Relaxed structures: P63/mcm Nb5N6(0001) on I4/mmm In(101)

3 cells of Nb5N6(0001) on 7 of In(101), with [01-10] along [15-1]; the film is strained by −2.2% and −2.9% in the plane and +1.9% along its normal. The learned potential PET-MAD placed the film on the substrate, for up to three pairs of terminations. DFT then relaxed up to 6 Å on each side of the interface, with the rest of the substrate held and the rest of the film rigid, and the same atoms of each slab alone.

The interface (35 In, 54 N and 45 Nb atoms), relaxed in r2SCAN+rVV10:
134
Lattice="-8.2675 2.8819 0 -6.614 -5.7638 0 0 0 43.2" pbc="T T F"
In -8.268 -4.714 7.516
In -13.228 -1.832 7.516
In -9.921 -1.832 7.516
In -6.614 -1.832 7.516
In -3.307 -1.832 7.516
In -8.268 1.05 7.516
In -4.96 1.05 7.516
In -6.614 -5.7 10.223
In -11.574 -2.818 10.223
In -8.267 -2.818 10.223
In -4.96 -2.818 10.223
In -9.921 0.064 10.223
In -6.614 0.064 10.223
In -3.307 0.064 10.223
In -9.921 -3.795 12.854
In -6.614 -3.795 12.854
In -11.575 -0.913 12.854
In -8.268 -0.913 12.854
In -4.96 -0.913 12.854
In -1.653 -0.913 12.854
In -6.614 1.969 12.854
In -8.343 -4.654 15.437
In -13.221 -2.008 15.381
In -6.535 -1.706 15.417
In -3.174 -1.712 15.519
In -10.037 -1.805 15.628
In -8.255 0.92 15.581
In -4.942 1.061 15.693
In -4.76 -2.968 17.719
In -6.668 -5.574 17.879
In -8 -2.735 17.889
In -11.771 -2.93 18.424
In -6.383 -0.129 18.38
In -3.165 0.174 18.382
In -9.772 0.014 18.477
Nb -9.423 -3.008 20.462
Nb -4.448 -2.037 20.461
Nb -7.762 1.785 20.458
N -9.945 -4.563 21.488
N -4.978 -3.595 21.477
N -7.813 -2.68 21.488
N -10.5 -1.77 21.488
N -2.846 -1.718 21.487
N -5.535 -0.812 21.485
N -0.576 0.147 21.483
N -8.294 0.232 21.496
N -6.159 2.12 21.486
Nb -8.275 -4.307 22.825
Nb -11.113 -3.347 22.827
Nb -6.148 -2.386 22.82
Nb -13.828 -2.317 22.816
Nb -8.867 -1.359 22.822
Nb -11.582 -0.464 22.826
Nb -3.903 -0.394 22.826
Nb -6.622 0.494 22.829
Nb -9.454 1.456 22.825
N -9.967 -4.593 24.175
N -5.006 -3.634 24.168
N -7.779 -2.677 24.181
N -10.525 -1.739 24.177
N -2.82 -1.715 24.182
N -5.563 -0.779 24.177
N -8.313 0.208 24.175
N -0.602 0.183 24.175
N -6.129 2.128 24.18
Nb -9.425 -3.008 25.411
Nb -12.184 -2.033 25.445
Nb -4.467 -2.049 25.411
Nb -7.224 -1.072 25.444
Nb -2.264 -0.112 25.445
Nb -7.773 1.797 25.411
N -8.349 -4.286 26.726
N -11.068 -3.3 26.725
N -13.824 -2.386 26.727
N -6.108 -2.339 26.725
N -8.864 -1.425 26.727
N -3.903 -0.464 26.727
N -11.656 -0.443 26.726
N -6.695 0.517 26.726
N -9.415 1.503 26.725
Nb -7.214 -5.527 28.072
Nb -5.058 -3.654 28.072
Nb -7.745 -2.712 28.071
Nb -2.785 -1.751 28.071
Nb -10.521 -1.684 28.072
Nb -5.561 -0.723 28.072
Nb -8.365 0.188 28.072
Nb -3.404 1.149 28.072
Nb -6.092 2.091 28.071
N -8.349 -4.285 29.417
N -11.069 -3.3 29.418
N -13.823 -2.388 29.417
N -6.109 -2.34 29.418
N -8.863 -1.428 29.417
N -3.902 -0.467 29.417
N -11.656 -0.443 29.417
N -6.696 0.518 29.417
N -9.416 1.503 29.418
Nb -9.425 -3.003 30.725
Nb -12.183 -2.037 30.724
Nb -4.464 -2.042 30.725
Nb -7.223 -1.076 30.724
Nb -2.263 -0.116 30.724
Nb -7.771 1.8 30.725
N -9.961 -4.593 32.028
N -5.001 -3.633 32.028
N -7.787 -2.671 32.029
N -10.527 -1.739 32.03
N -2.826 -1.711 32.029
N -5.567 -0.778 32.03
N -8.308 0.21 32.028
N -0.606 0.183 32.03
N -6.133 2.132 32.029
Nb -8.288 -4.297 33.36
Nb -11.111 -3.342 33.359
Nb -6.15 -2.381 33.359
Nb -13.836 -2.318 33.361
Nb -8.875 -1.358 33.361
Nb -11.595 -0.455 33.36
Nb -3.915 -0.397 33.361
Nb -6.634 0.506 33.36
Nb -9.457 1.462 33.359
N -9.951 -4.558 34.74
N -4.991 -3.598 34.74
N -7.818 -2.678 34.734
N -10.507 -1.759 34.734
N -2.857 -1.717 34.734
N -5.546 -0.798 34.734
N -8.298 0.245 34.74
N -0.586 0.162 34.734
N -6.164 2.125 34.734
Nb -9.428 -2.997 35.666
Nb -4.468 -2.036 35.666
Nb -7.775 1.806 35.666

The strained slab of P63/mcm Nb5N6(0001) alone (54 N and 45 Nb atoms), relaxed in r2SCAN+rVV10:
99
Lattice="-8.2675 2.8819 0 -6.614 -5.7638 0 0 0 28.8" pbc="T T F"
Nb -9.442 -2.996 6.828
Nb -4.481 -2.036 6.828
Nb -7.788 1.807 6.828
N -9.97 -4.56 7.772
N -5.009 -3.6 7.772
N -7.826 -2.671 7.77
N -10.525 -1.754 7.771
N -2.865 -1.71 7.771
N -5.565 -0.793 7.771
N -8.316 0.243 7.772
N -0.604 0.168 7.771
N -6.172 2.132 7.771
Nb -8.294 -4.303 9.141
Nb -11.135 -3.34 9.138
Nb -6.174 -2.38 9.138
Nb -13.847 -2.306 9.137
Nb -8.886 -1.346 9.137
Nb -11.601 -0.46 9.142
Nb -3.926 -0.385 9.137
Nb -6.641 0.5 9.141
Nb -9.481 1.463 9.138
N -9.983 -4.583 10.477
N -5.022 -3.622 10.477
N -7.81 -2.665 10.485
N -10.542 -1.743 10.482
N -2.849 -1.705 10.485
N -5.582 -0.783 10.482
N -8.329 0.22 10.477
N -0.621 0.178 10.482
N -6.157 2.138 10.485
Nb -4.488 -2.05 11.75
Nb -7.795 1.793 11.75
Nb -9.448 -3.01 11.75
Nb -12.206 -2.024 11.778
Nb -7.245 -1.063 11.778
Nb -2.285 -0.103 11.778
N -8.363 -4.281 13.054
N -11.082 -3.294 13.053
N -13.838 -2.38 13.055
N -6.122 -2.334 13.053
N -8.878 -1.42 13.055
N -3.917 -0.459 13.055
N -11.67 -0.438 13.054
N -6.709 0.522 13.054
N -9.429 1.509 13.053
Nb -7.228 -5.521 14.4
Nb -5.072 -3.649 14.4
Nb -7.76 -2.707 14.399
Nb -10.535 -1.679 14.4
Nb -2.799 -1.746 14.399
Nb -5.575 -0.718 14.4
Nb -8.379 0.193 14.4
Nb -3.418 1.154 14.4
Nb -6.106 2.096 14.399
N -8.364 -4.28 15.745
N -11.083 -3.295 15.746
N -13.838 -2.383 15.745
N -6.123 -2.334 15.746
N -8.877 -1.422 15.745
N -3.917 -0.462 15.745
N -11.671 -0.437 15.745
N -6.71 0.523 15.745
N -9.43 1.508 15.746
Nb -9.439 -2.998 17.053
Nb -12.198 -2.032 17.052
Nb -4.478 -2.037 17.053
Nb -7.237 -1.071 17.052
Nb -2.277 -0.111 17.052
Nb -7.785 1.805 17.053
N -9.976 -4.588 18.356
N -5.015 -3.628 18.356
N -7.801 -2.666 18.357
N -10.541 -1.734 18.358
N -2.84 -1.705 18.357
N -5.581 -0.773 18.358
N -8.322 0.215 18.356
N -0.621 0.188 18.358
N -6.147 2.137 18.357
Nb -8.302 -4.292 19.688
Nb -11.125 -3.336 19.687
Nb -6.164 -2.376 19.687
Nb -13.85 -2.313 19.689
Nb -8.889 -1.352 19.689
Nb -11.609 -0.449 19.688
Nb -3.929 -0.392 19.689
Nb -6.648 0.511 19.688
Nb -9.471 1.467 19.687
N -9.966 -4.553 21.068
N -5.005 -3.592 21.068
N -7.832 -2.673 21.062
N -10.521 -1.754 21.062
N -2.871 -1.712 21.062
N -5.56 -0.793 21.062
N -0.6 0.167 21.062
N -8.312 0.25 21.068
N -6.178 2.13 21.062
Nb -9.442 -2.992 21.993
Nb -4.482 -2.031 21.993
Nb -7.789 1.811 21.993
